Relaxed structures from a DFT study of the hcp Ru(0001) / D019 Al3Y(0001) junction

They can include metastable forms and reference structures, such as a clean host or a free molecule. Learned potentials proposed many of the starting structures, and made any amorphous part.

The stack (Al45Ru79Y15), relaxed in r2SCAN under constraints:
139
Lattice="10.8636 0 0 -5.4318 9.4082 0 0 0 34" pbc="T T F"
Ru 0 1.568 6.5
Ru 2.716 1.568 6.5
Ru 5.432 1.568 6.5
Ru 8.148 1.568 6.5
Ru -1.358 3.92 6.5
Ru 1.358 3.92 6.5
Ru 4.074 3.92 6.5
Ru 6.79 3.92 6.5
Ru -2.716 6.272 6.5
Ru 0 6.272 6.5
Ru 2.716 6.272 6.5
Ru 5.432 6.272 6.5
Ru -4.074 8.624 6.5
Ru -1.358 8.624 6.5
Ru 1.358 8.624 6.5
Ru 4.074 8.624 6.5
Ru 0 0 8.626
Ru 2.716 0 8.626
Ru 5.432 0 8.626
Ru 8.148 0 8.626
Ru -1.358 2.352 8.626
Ru 1.358 2.352 8.626
Ru 4.074 2.352 8.626
Ru 6.79 2.352 8.626
Ru -2.716 4.704 8.626
Ru 0 4.704 8.626
Ru 2.716 4.704 8.626
Ru 5.432 4.704 8.626
Ru -4.074 7.056 8.626
Ru -1.358 7.056 8.626
Ru 1.358 7.056 8.626
Ru 4.074 7.056 8.626
Ru -0.005 1.56 10.748
Ru -1.355 3.91 10.75
Ru 1.346 3.925 10.738
Ru 4.076 3.91 10.75
Ru 2.714 6.277 10.749
Ru 2.724 1.569 10.754
Ru 5.434 1.564 10.773
Ru 8.138 1.571 10.767
Ru 6.782 3.905 10.755
Ru -2.71 6.271 10.751
Ru -0.002 6.28 10.756
Ru 5.433 6.276 10.75
Ru -4.067 8.625 10.759
Ru -1.349 8.633 10.768
Ru 1.348 8.635 10.772
Ru 4.06 8.632 10.755
Ru 1.345 2.368 12.84
Ru 2.691 4.69 12.83
Ru 5.419 4.714 12.843
Ru 8.16 4.68 12.833
Ru 2.723 0.013 12.882
Ru 5.414 0.037 12.939
Ru 8.131 0.028 12.902
Ru -1.338 2.336 12.883
Ru 4.108 2.335 12.893
Ru 6.762 2.333 12.923
Ru -0.016 4.718 12.88
Ru -4.065 7.05 12.856
Ru -1.363 7.06 12.887
Ru 1.367 7.053 12.873
Ru 4.085 7.07 12.86
Ru 5.431 9.385 12.873
Ru 0.065 1.502 14.917
Ru 2.672 1.626 14.946
Ru 1.341 3.926 14.934
Ru 4.039 3.974 14.944
Ru 6.768 3.985 14.93
Ru -2.685 6.193 14.908
Ru 2.753 6.244 14.89
Ru -1.372 3.882 14.975
Ru 5.448 6.315 14.952
Ru 0.013 6.356 14.966
Ru -4.059 8.589 14.985
Ru 1.379 8.576 15.015
Ru 4.017 8.626 14.973
Ru 8.216 1.603 15.075
Ru -1.447 8.564 15.072
Y 5.366 1.672 16.184
Al 2.667 3.359 17.014
Al 5.261 4.863 17.013
Al 7.947 0.184 17.138
Al 2.546 0.343 17.059
Al -0.773 1.957 17.131
Al 7.884 3.473 17.068
Al -2.761 7.064 17.15
Al -0.114 8.107 17.149
Al 2.335 6.846 17.157
Y -0.229 4.995 17.4
Y 5.245 8.166 17.448
Al 4.315 0.344 19.396
Al 7.006 1.904 19.397
Al 4.282 3.504 19.391
Al 9.457 0.594 19.53
Y 1.464 1.934 19.526
Al -1.428 3.255 19.516
Al 1.914 4.971 19.519
Al 4.182 6.268 19.524
Al -1.205 6.957 19.53
Al -3.491 8.32 19.52
Y 7.044 5.161 19.551
Y 1.613 8.131 19.69
Al 2.613 0.21 21.811
Al 7.996 0.604 21.839
Al -0.525 1.936 21.827
Al 7.975 3.298 21.812
Al 2.619 3.649 21.801
Al 4.981 5.014 21.812
Y -0.24 5.067 21.77
Al -2.814 6.891 21.829
Al -0.492 8.249 21.836
Y 5.194 8.203 21.76
Y 5.192 1.931 21.9
Al 2.635 6.348 21.857
Al 4.169 0.163 24.112
Al 9.601 0.566 24.112
Y 1.569 1.933 24.112
Al 7.233 1.933 24.112
Al -1.263 3.3 24.112
Al 4.169 3.702 24.112
Al 1.801 5.069 24.112
Y 7.001 5.069 24.112
Al 4.169 6.436 24.112
Al -1.263 6.838 24.112
Al -3.631 8.205 24.112
Y 1.569 8.205 24.112
Al 2.59 0.163 26.402
Al 8.022 0.566 26.402
Al -0.474 1.933 26.402
Y 5.19 1.933 26.402
Al 8.022 3.3 26.402
Al 2.59 3.702 26.402
Y -0.242 5.069 26.402
Al 4.958 5.069 26.402
Al 2.59 6.436 26.402
Al -2.841 6.838 26.402
Al -0.474 8.205 26.402
Y 5.19 8.205 26.402

The stack (Al45Ru80Y15), relaxed in r2SCAN under constraints:
140
Lattice="10.8636 0 0 -5.4318 9.4082 0 0 0 34" pbc="T T F"
Ru 0 1.568 6.5
Ru 2.716 1.568 6.5
Ru 5.432 1.568 6.5
Ru 8.148 1.568 6.5
Ru -1.358 3.92 6.5
Ru 1.358 3.92 6.5
Ru 4.074 3.92 6.5
Ru 6.79 3.92 6.5
Ru -2.716 6.272 6.5
Ru 0 6.272 6.5
Ru 2.716 6.272 6.5
Ru 5.432 6.272 6.5
Ru -4.074 8.624 6.5
Ru -1.358 8.624 6.5
Ru 1.358 8.624 6.5
Ru 4.074 8.624 6.5
Ru 0 0 8.626
Ru 2.716 0 8.626
Ru 5.432 0 8.626
Ru 8.148 0 8.626
Ru -1.358 2.352 8.626
Ru 1.358 2.352 8.626
Ru 4.074 2.352 8.626
Ru 6.79 2.352 8.626
Ru -2.716 4.704 8.626
Ru 0 4.704 8.626
Ru 2.716 4.704 8.626
Ru 5.432 4.704 8.626
Ru -4.074 7.056 8.626
Ru -1.358 7.056 8.626
Ru 1.358 7.056 8.626
Ru 4.074 7.056 8.626
Ru 2.719 1.578 10.749
Ru 5.438 1.559 10.75
Ru -1.37 8.623 10.749
Ru 0 1.562 10.758
Ru 8.152 1.571 10.755
Ru -1.359 3.919 10.766
Ru 1.352 3.923 10.755
Ru 4.076 3.924 10.761
Ru 6.782 3.922 10.757
Ru -2.718 6.267 10.755
Ru 0.004 6.277 10.757
Ru 2.713 6.266 10.752
Ru 5.436 6.274 10.751
Ru -4.08 8.625 10.76
Ru 1.359 8.619 10.76
Ru 4.068 8.628 10.751
Ru 2.7 0.026 12.855
Ru 8.138 0.01 12.893
Ru -1.327 2.34 12.88
Ru 1.361 2.348 12.872
Ru 4.103 2.351 12.855
Ru 6.784 2.352 12.873
Ru -0.006 4.738 12.88
Ru 2.71 4.692 12.893
Ru 5.426 4.735 12.887
Ru 8.121 4.683 12.879
Ru 1.386 7.044 12.888
Ru -4.062 7.058 12.892
Ru -1.356 7.062 12.872
Ru 4.073 7.057 12.865
Ru -0.016 9.383 12.855
Ru 5.407 9.389 12.887
Ru 5.503 1.478 14.937
Ru 2.757 1.676 14.937
Ru 8.17 1.655 14.927
Ru 1.27 3.896 14.927
Ru -2.655 6.209 14.924
Ru -1.474 8.606 14.937
Ru 0.06 1.521 15.024
Ru -1.36 3.92 14.984
Ru 4.083 3.901 14.991
Ru 6.718 3.892 15.027
Ru 2.789 6.201 14.984
Ru 0.008 6.348 15.027
Ru 5.456 6.372 14.983
Ru -4.065 8.644 14.991
Ru 1.335 8.623 14.991
Ru 3.974 8.595 14.983
Al 2.355 0.652 17.106
Al 4.823 2.34 17.109
Al 5.204 5.071 17.066
Al 1.788 7.069 17.067
Al -0.385 8.769 17.107
Al 5.229 9.026 17.066
Al -0.534 2.53 17.184
Al 7.894 3.897 17.184
Al -0.564 5.32 17.184
Y 7.699 0.737 17.42
Y 2.3 3.946 17.421
Y -3.205 7.072 17.42
Y 4.075 7.052 19.396
Al 9.781 0.802 19.587
Al 1.216 2.133 19.603
Al 6.675 2.583 19.602
Al 4.355 3.901 19.566
Al 6.671 5.239 19.589
Al 1.204 5.715 19.586
Al -1.097 7.04 19.604
Al 1.202 8.39 19.567
Al -4.197 8.874 19.564
Y 4.074 0.781 19.672
Y -1.357 3.918 19.735
Al 2.01 0.768 21.905
Y 7.693 0.789 21.88
Al -0.326 2.108 21.922
Al 5.098 2.579 21.905
Y 2.265 3.918 21.88
Al 7.422 3.93 21.921
Al 5.069 5.33 21.857
Al -0.303 5.72 21.921
Y -3.163 7.06 21.88
Al 2.084 7.056 21.856
Al -0.314 8.411 21.908
Al 5.072 8.779 21.855
Y 4.075 0.783 24.187
Al 9.739 0.783 24.187
Al 1.243 2.15 24.187
Al 6.675 2.553 24.187
Y -1.357 3.92 24.187
Al 4.307 3.92 24.187
Al 6.675 5.286 24.187
Al 1.243 5.689 24.187
Al -1.125 7.056 24.187
Y 4.075 7.056 24.187
Al 1.243 8.422 24.187
Al -4.189 8.825 24.187
Al 2.032 0.783 26.477
Y 7.696 0.783 26.477
Al -0.335 2.15 26.477
Al 5.096 2.553 26.477
Y 2.264 3.92 26.477
Al 7.464 3.92 26.477
Al 5.096 5.286 26.477
Al -0.335 5.689 26.477
Y -3.167 7.056 26.477
Al 2.032 7.056 26.477
Al -0.335 8.422 26.477
Al 5.096 8.825 26.477

The stack (Al45Ru79Y15), relaxed in r2SCAN under constraints:
139
Lattice="10.8636 0 0 -5.4318 9.4082 0 0 0 34" pbc="T T F"
Ru 0 1.568 6.5
Ru 2.716 1.568 6.5
Ru 5.432 1.568 6.5
Ru 8.148 1.568 6.5
Ru -1.358 3.92 6.5
Ru 1.358 3.92 6.5
Ru 4.074 3.92 6.5
Ru 6.79 3.92 6.5
Ru -2.716 6.272 6.5
Ru 0 6.272 6.5
Ru 2.716 6.272 6.5
Ru 5.432 6.272 6.5
Ru -4.074 8.624 6.5
Ru -1.358 8.624 6.5
Ru 1.358 8.624 6.5
Ru 4.074 8.624 6.5
Ru 0 0 8.626
Ru 2.716 0 8.626
Ru 5.432 0 8.626
Ru 8.148 0 8.626
Ru -1.358 2.352 8.626
Ru 1.358 2.352 8.626
Ru 4.074 2.352 8.626
Ru 6.79 2.352 8.626
Ru -2.716 4.704 8.626
Ru 0 4.704 8.626
Ru 2.716 4.704 8.626
Ru 5.432 4.704 8.626
Ru -4.074 7.056 8.626
Ru -1.358 7.056 8.626
Ru 1.358 7.056 8.626
Ru 4.074 7.056 8.626
Ru -0.002 1.571 10.748
Ru 5.429 1.565 10.748
Ru 8.138 1.567 10.746
Ru 2.717 6.272 10.748
Ru 1.364 8.616 10.746
Ru 4.076 8.635 10.747
Ru 2.712 1.56 10.754
Ru -1.369 3.934 10.761
Ru 1.351 3.927 10.754
Ru 4.08 3.921 10.753
Ru 6.797 3.927 10.764
Ru -2.718 6.272 10.777
Ru -0.011 6.276 10.764
Ru 5.447 6.273 10.761
Ru -4.073 8.615 10.764
Ru -1.367 8.609 10.761
Ru 9.482 2.35 12.838
Ru 4.082 7.08 12.837
Ru 0.016 9.387 12.836
Ru 0 0.022 12.878
Ru 8.146 0.001 12.883
Ru 4.059 2.347 12.857
Ru 6.773 2.343 12.874
Ru 1.361 2.369 12.858
Ru -0.006 4.724 12.876
Ru 2.727 4.694 12.859
Ru 5.446 4.697 12.872
Ru 8.125 4.741 12.926
Ru -1.38 7.022 12.925
Ru 1.374 7.047 12.876
Ru -4.034 7.057 12.924
Ru -2.733 9.398 12.874
Ru 5.392 1.512 14.888
Ru -0.023 1.638 14.892
Ru 2.785 6.261 14.892
Ru 5.395 6.277 14.945
Ru -1.34 8.653 14.945
Ru 2.704 1.572 14.963
Ru 8.125 1.605 14.951
Ru -1.349 3.887 14.952
Ru 1.362 3.933 14.962
Ru 4.075 3.904 14.966
Ru 1.337 8.588 14.953
Ru 4.11 8.63 14.952
Ru 6.727 3.83 15.072
Ru 0.105 6.27 15.074
Ru -4.127 8.72 15.077
Y -2.723 6.277 16.167
Al 8.25 3.192 17.069
Al -0.096 4.603 17.06
Al 5.367 4.837 17.059
Al 5.38 7.693 17.064
Al -0.119 7.943 17.068
Al -2.574 9.401 17.058
Al 0.307 0.999 17.181
Al 5.702 2.116 17.189
Al 2.068 6.287 17.182
Y 8.127 0.011 17.381
Y 2.694 3.145 17.444
Al 7.236 4.73 19.387
Al -0.949 6.283 19.386
Al -3.634 7.829 19.385
Al 1.735 1.184 19.527
Al 7.179 1.941 19.519
Al 4.868 3.289 19.526
Al 1.481 4.954 19.521
Al 1.495 7.63 19.522
Al 4.842 9.267 19.522
Y 4.579 0.134 19.596
Y -0.849 3.013 19.581
Y 4.357 6.273 19.591
Y 8.126 0.011 21.764
Al 0.134 1.3 21.843
Al 5.576 1.855 21.843
Y 2.696 3.148 21.753
Al 7.918 3.202 21.813
Al 5.568 4.558 21.822
Al 0.033 4.924 21.818
Al 2.374 6.28 21.844
Al 0.035 7.636 21.819
Al 5.567 8.003 21.815
Al -2.951 9.358 21.823
Y -2.737 6.283 21.921
Y 4.505 0.009 24.116
Al 10.169 0.009 24.116
Al 1.673 1.376 24.116
Al 7.105 1.779 24.116
Y -0.927 3.146 24.116
Al 4.737 3.146 24.116
Al 7.105 4.512 24.116
Al 1.673 4.915 24.116
Al -0.695 6.282 24.116
Y 4.505 6.282 24.116
Al 1.673 7.648 24.116
Al -3.759 8.051 24.116
Al 2.462 0.009 26.405
Y 8.126 0.009 26.405
Al 0.095 1.376 26.405
Al 5.526 1.779 26.405
Y 2.694 3.146 26.405
Al 7.894 3.146 26.405
Al 5.526 4.512 26.405
Al 0.095 4.915 26.405
Y -2.738 6.282 26.405
Al 2.462 6.282 26.405
Al 0.095 7.648 26.405
Al 5.526 8.051 26.405

The stack (Al45Ru78Y15), relaxed in r2SCAN under constraints:
138
Lattice="10.8636 0 0 -5.4318 9.4082 0 0 0 34" pbc="T T F"
Ru 0 1.568 6.5
Ru 2.716 1.568 6.5
Ru 5.432 1.568 6.5
Ru 8.148 1.568 6.5
Ru -1.358 3.92 6.5
Ru 1.358 3.92 6.5
Ru 4.074 3.92 6.5
Ru 6.79 3.92 6.5
Ru -2.716 6.272 6.5
Ru 0 6.272 6.5
Ru 2.716 6.272 6.5
Ru 5.432 6.272 6.5
Ru -4.074 8.624 6.5
Ru -1.358 8.624 6.5
Ru 1.358 8.624 6.5
Ru 4.074 8.624 6.5
Ru 0 0 8.626
Ru 2.716 0 8.626
Ru 5.432 0 8.626
Ru 8.148 0 8.626
Ru -1.358 2.352 8.626
Ru 1.358 2.352 8.626
Ru 4.074 2.352 8.626
Ru 6.79 2.352 8.626
Ru -2.716 4.704 8.626
Ru 0 4.704 8.626
Ru 2.716 4.704 8.626
Ru 5.432 4.704 8.626
Ru -4.074 7.056 8.626
Ru -1.358 7.056 8.626
Ru 1.358 7.056 8.626
Ru 4.074 7.056 8.626
Ru -0.002 1.55 10.747
Ru 5.413 1.578 10.732
Ru 8.143 1.562 10.748
Ru -1.359 3.922 10.742
Ru 1.367 3.916 10.745
Ru 6.791 3.934 10.749
Ru -0.004 6.274 10.746
Ru -1.371 8.615 10.749
Ru 1.359 8.63 10.746
Ru 2.71 1.548 10.754
Ru 4.086 3.933 10.756
Ru -2.727 6.281 10.759
Ru 2.728 6.285 10.753
Ru 5.434 6.282 10.771
Ru -4.08 8.616 10.771
Ru 4.079 8.619 10.775
Ru 5.413 0.035 12.825
Ru 1.369 2.337 12.839
Ru 6.75 2.346 12.821
Ru 9.488 2.338 12.83
Ru 0.023 4.691 12.838
Ru 2.736 4.705 12.844
Ru 1.353 7.086 12.84
Ru 4.044 2.365 12.869
Ru -2.688 4.746 12.86
Ru 5.455 4.722 12.909
Ru -4.053 7.043 12.939
Ru -1.385 7.024 12.881
Ru 4.08 7.097 12.932
Ru -2.716 9.377 12.914
Ru 2.736 9.39 12.873
Ru 5.404 9.387 12.919
Ru -0.019 1.621 14.922
Ru 5.392 1.605 14.911
Ru 8.08 1.609 14.916
Ru -1.291 3.895 14.909
Ru 1.469 3.852 14.911
Ru 6.871 3.915 14.896
Ru 0.047 6.214 14.931
Ru 2.65 6.263 14.937
Ru -1.308 8.576 14.931
Ru 1.268 8.668 14.924
Ru 2.667 1.517 14.992
Ru 4.09 3.98 14.993
Ru 5.468 6.258 15.1
Ru -4.059 8.589 15.114
Y 3.829 8.74 16.151
Y -2.293 6.001 16.542
Al 6.602 0.983 16.977
Al 9.101 2.556 16.992
Al 0.393 4.455 17.005
Al 0.998 7.293 16.994
Al 0.846 1.007 17.115
Al 5.924 4.336 17.059
Al 3.608 5.727 17.094
Al -2.323 9.067 17.082
Al 6.164 7.455 17.293
Y 3.415 2.683 17.464
Al 8.06 1.233 19.332
Al -0.076 5.95 19.319
Al 2.519 7.407 19.347
Al 5.711 2.68 19.432
Al 7.983 4.125 19.352
Al -2.976 7.453 19.388
Al 5.256 8.936 19.374
Y -0.195 9.038 19.442
Al 2.319 0.79 19.484
Al 2.338 4.675 19.458
Y -0.085 2.743 19.561
Y 5.255 5.769 19.615
Al 6.333 1.335 21.733
Y 3.463 2.725 21.652
Al 8.673 2.704 21.721
Al 0.849 7.255 21.693
Al 6.302 7.631 21.728
Al -2.212 8.955 21.741
Al 0.854 0.904 21.768
Al 6.355 4.028 21.765
Al 0.856 4.555 21.755
Y -1.966 5.845 21.778
Al 3.175 5.896 21.765
Y 3.456 8.995 21.811
Al 2.444 0.948 24.03
Al 7.876 1.35 24.03
Y -0.156 2.717 24.03
Al 5.508 2.717 24.03
Al 7.876 4.084 24.03
Al 2.444 4.486 24.03
Al 0.076 5.853 24.03
Y 5.276 5.853 24.03
Al 2.444 7.22 24.03
Al -2.988 7.622 24.03
Y -0.156 8.989 24.03
Al 5.508 8.989 24.03
Al 0.865 0.948 26.319
Al 6.297 1.35 26.319
Y 3.465 2.717 26.319
Al 8.665 2.717 26.319
Al 6.297 4.084 26.319
Al 0.865 4.486 26.319
Y -1.967 5.853 26.319
Al 3.233 5.853 26.319
Al 0.865 7.22 26.319
Al 6.297 7.622 26.319
Al -2.199 8.989 26.319
Y 3.465 8.989 26.319

The stack (Al45Ru80Y15), relaxed in r2SCAN under constraints:
140
Lattice="10.8636 0 0 -5.4318 9.4082 0 0 0 34" pbc="T T F"
Ru 0 1.568 6.5
Ru 2.716 1.568 6.5
Ru 5.432 1.568 6.5
Ru 8.148 1.568 6.5
Ru -1.358 3.92 6.5
Ru 1.358 3.92 6.5
Ru 4.074 3.92 6.5
Ru 6.79 3.92 6.5
Ru -2.716 6.272 6.5
Ru 0 6.272 6.5
Ru 2.716 6.272 6.5
Ru 5.432 6.272 6.5
Ru -4.074 8.624 6.5
Ru -1.358 8.624 6.5
Ru 1.358 8.624 6.5
Ru 4.074 8.624 6.5
Ru 0 0 8.626
Ru 2.716 0 8.626
Ru 5.432 0 8.626
Ru 8.148 0 8.626
Ru -1.358 2.352 8.626
Ru 1.358 2.352 8.626
Ru 4.074 2.352 8.626
Ru 6.79 2.352 8.626
Ru -2.716 4.704 8.626
Ru 0 4.704 8.626
Ru 2.716 4.704 8.626
Ru 5.432 4.704 8.626
Ru -4.074 7.056 8.626
Ru -1.358 7.056 8.626
Ru 1.358 7.056 8.626
Ru 4.074 7.056 8.626
Ru -0.009 1.569 10.744
Ru -1.37 3.915 10.744
Ru 1.366 3.915 10.747
Ru -0.001 6.284 10.744
Ru 2.71 6.279 10.749
Ru 4.08 8.621 10.75
Ru 2.728 1.555 10.758
Ru 5.422 1.573 10.759
Ru 8.145 1.568 10.756
Ru 4.088 3.913 10.763
Ru 6.785 3.924 10.76
Ru -2.727 6.278 10.755
Ru 5.436 6.262 10.771
Ru -4.066 8.625 10.775
Ru -1.363 8.627 10.757
Ru 1.354 8.622 10.753
Ru 1.36 2.3 12.84
Ru -0.026 4.717 12.808
Ru 2.764 4.727 12.839
Ru 0.018 0.021 12.878
Ru 5.437 0.009 12.878
Ru 6.785 2.346 12.872
Ru 4.043 2.364 12.916
Ru 9.498 2.354 12.865
Ru -2.709 4.72 12.879
Ru 5.436 4.684 12.934
Ru -1.367 7.047 12.876
Ru 4.062 7.034 12.871
Ru 1.351 7.062 12.876
Ru 6.773 7.068 12.906
Ru -2.703 9.405 12.933
Ru 2.714 9.401 12.861
Ru 1.38 3.919 14.733
Ru 4.1 8.607 14.842
Ru -1.289 8.565 14.945
Ru 8.127 1.517 14.988
Ru -0.039 1.602 15.017
Ru 5.422 1.572 14.955
Ru 6.877 3.895 14.955
Ru -1.316 3.959 14.96
Ru -0.03 6.207 14.968
Ru -2.759 6.293 14.979
Ru 5.383 6.257 15.032
Ru 1.386 8.662 14.992
Ru 2.663 1.557 15.093
Ru 4.062 3.956 15.134
Ru 2.673 6.283 15.065
Ru -4.086 8.668 15.127
Al 6.589 0.989 17.046
Al 1.079 7.152 17.048
Al 4.088 2.244 17.097
Al 9.153 2.552 17.064
Al 0.958 0.868 17.201
Y 1.226 3.936 17.172
Al 6.102 4.306 17.208
Al 3.846 5.681 17.195
Al 6.424 7.213 17.186
Al -2.193 8.882 17.162
Y 3.649 8.821 17.438
Y -1.749 5.685 17.463
Al 2.695 1.112 19.459
Al 7.911 1.247 19.549
Al 5.472 2.607 19.539
Al 7.908 3.888 19.619
Al 2.644 6.928 19.55
Al -2.792 7.585 19.588
Y 0.028 8.802 19.554
Al -5.093 8.9 19.609
Al 2.797 4.158 19.71
Al 0.324 5.625 19.666
Y -0.12 2.53 19.768
Y 5.518 5.807 19.77
Al 1.08 0.813 21.929
Al 6.412 1.183 21.88
Al 8.738 2.553 21.942
Y -1.812 5.708 21.889
Al 3.399 5.69 21.939
Al 1.033 7.063 21.89
Al -4.347 7.551 21.938
Al -2.001 8.885 21.894
Y 3.635 8.851 21.869
Al 6.43 3.905 21.951
Al 1.049 4.312 21.964
Y 3.641 2.555 22.051
Al 2.608 0.794 24.218
Al 8.04 1.196 24.218
Y 0.008 2.563 24.218
Al 5.672 2.563 24.218
Al 8.04 3.93 24.218
Al 2.608 4.332 24.218
Al 0.24 5.699 24.218
Y 5.44 5.699 24.218
Al 2.608 7.066 24.218
Al -2.824 7.469 24.218
Y 0.008 8.835 24.218
Al 5.672 8.835 24.218
Al 1.029 0.794 26.508
Al 6.461 1.196 26.508
Y 3.629 2.563 26.508
Al 8.829 2.563 26.508
Al 6.461 3.93 26.508
Al 1.029 4.332 26.508
Y -1.803 5.699 26.508
Al 3.397 5.699 26.508
Al 1.029 7.066 26.508
Al 6.461 7.469 26.508
Al -2.035 8.835 26.508
Y 3.629 8.835 26.508

The stack (Al45Ru80Y15), relaxed in r2SCAN under constraints:
140
Lattice="10.8636 0 0 -5.4318 9.4082 0 0 0 34" pbc="T T F"
Ru 0 1.568 6.5
Ru 2.716 1.568 6.5
Ru 5.432 1.568 6.5
Ru 8.148 1.568 6.5
Ru -1.358 3.92 6.5
Ru 1.358 3.92 6.5
Ru 4.074 3.92 6.5
Ru 6.79 3.92 6.5
Ru -2.716 6.272 6.5
Ru 0 6.272 6.5
Ru 2.716 6.272 6.5
Ru 5.432 6.272 6.5
Ru -4.074 8.624 6.5
Ru -1.358 8.624 6.5
Ru 1.358 8.624 6.5
Ru 4.074 8.624 6.5
Ru 0 0 8.626
Ru 2.716 0 8.626
Ru 5.432 0 8.626
Ru 8.148 0 8.626
Ru -1.358 2.352 8.626
Ru 1.358 2.352 8.626
Ru 4.074 2.352 8.626
Ru 6.79 2.352 8.626
Ru -2.716 4.704 8.626
Ru 0 4.704 8.626
Ru 2.716 4.704 8.626
Ru 5.432 4.704 8.626
Ru -4.074 7.056 8.626
Ru -1.358 7.056 8.626
Ru 1.358 7.056 8.626
Ru 4.074 7.056 8.626
Ru 0.004 1.568 10.743
Ru 2.711 6.269 10.75
Ru 4.065 8.633 10.748
Ru 2.719 1.564 10.758
Ru 5.429 1.565 10.755
Ru 8.141 1.565 10.754
Ru -1.36 3.925 10.757
Ru 1.349 3.921 10.756
Ru 4.082 3.917 10.756
Ru 6.785 3.92 10.763
Ru -2.717 6.269 10.755
Ru -0.008 6.273 10.757
Ru 5.44 6.271 10.758
Ru -4.064 8.625 10.762
Ru -1.368 8.616 10.763
Ru 1.362 8.623 10.751
Ru 4.082 7.069 12.837
Ru 2.723 0.015 12.907
Ru 8.139 0.01 12.887
Ru 6.789 2.349 12.876
Ru 9.499 2.348 12.852
Ru 1.373 2.358 12.878
Ru 4.07 2.351 12.886
Ru 0.006 4.716 12.891
Ru 2.718 4.683 12.856
Ru 5.434 4.716 12.894
Ru 8.135 4.708 12.889
Ru -1.375 7.043 12.903
Ru -4.058 7.054 12.888
Ru 1.345 7.064 12.872
Ru -0.007 9.364 12.853
Ru 5.435 9.398 12.865
Ru -0.002 1.563 14.837
Ru 2.777 6.247 14.845
Ru 5.435 1.496 14.886
Ru -1.363 3.875 14.945
Ru 2.698 1.643 15.03
Ru 8.165 1.623 15.018
Ru 1.359 3.919 15.04
Ru 4.105 3.929 15.008
Ru 6.777 3.897 15.013
Ru -2.78 6.219 15
Ru 0.003 6.29 15.007
Ru 5.422 6.367 14.97
Ru -4.093 8.646 15.023
Ru -1.388 8.6 15.05
Ru 1.395 8.611 15.012
Ru 4.051 8.62 14.996
Al 5.426 2.555 17.02
Al -0.153 4.703 16.988
Al 0.016 9.331 17.045
Al 2.676 0.141 17.087
Al 8.285 0.282 17.134
Al 8.204 3.329 17.106
Al 2.792 3.479 17.117
Al -1.551 6.959 17.074
Al 5.432 8.194 17.128
Y 2.077 6.724 17.274
Y 0.157 1.855 17.474
Y 5.675 5.275 17.509
Al 1.201 3.866 19.529
Al 1.345 0.122 19.617
Al 6.579 0.331 19.555
Al 8.871 1.861 19.602
Y 3.799 1.969 19.621
Al 6.604 3.227 19.573
Al -1.594 8.221 19.557
Y -1.644 5.047 19.657
Al 3.528 5.178 19.688
Al 6.781 6.928 19.743
Y 3.939 8.238 19.793
Al 1.118 6.595 19.962
Al 2.836 0.199 21.939
Y 0.19 1.948 21.873
Al 5.852 1.938 21.933
Al 8.197 3.28 21.938
Al 2.783 3.735 21.917
Y 5.646 5.082 21.939
Al 8.188 0.59 21.966
Al 0.384 5.081 22
Al 2.803 6.471 22.044
Al -2.578 6.869 21.984
Al 5.942 8.234 21.988
Y 0.181 8.26 22.12
Al 1.221 0.193 24.263
Al 6.653 0.596 24.263
Y 3.821 1.963 24.263
Al 9.02 1.963 24.263
Al 6.653 3.33 24.263
Al 1.221 3.732 24.263
Y -1.611 5.099 24.263
Al 3.588 5.099 24.263
Al 1.221 6.466 24.263
Al 6.653 6.868 24.263
Al -1.844 8.235 24.263
Y 3.821 8.235 24.263
Al 2.799 0.193 26.552
Al 8.231 0.596 26.552
Y 0.199 1.963 26.552
Al 5.863 1.963 26.552
Al 8.231 3.33 26.552
Al 2.799 3.732 26.552
Al 0.432 5.099 26.552
Y 5.631 5.099 26.552
Al 2.799 6.466 26.552
Al -2.633 6.868 26.552
Y 0.199 8.235 26.552
Al 5.863 8.235 26.552
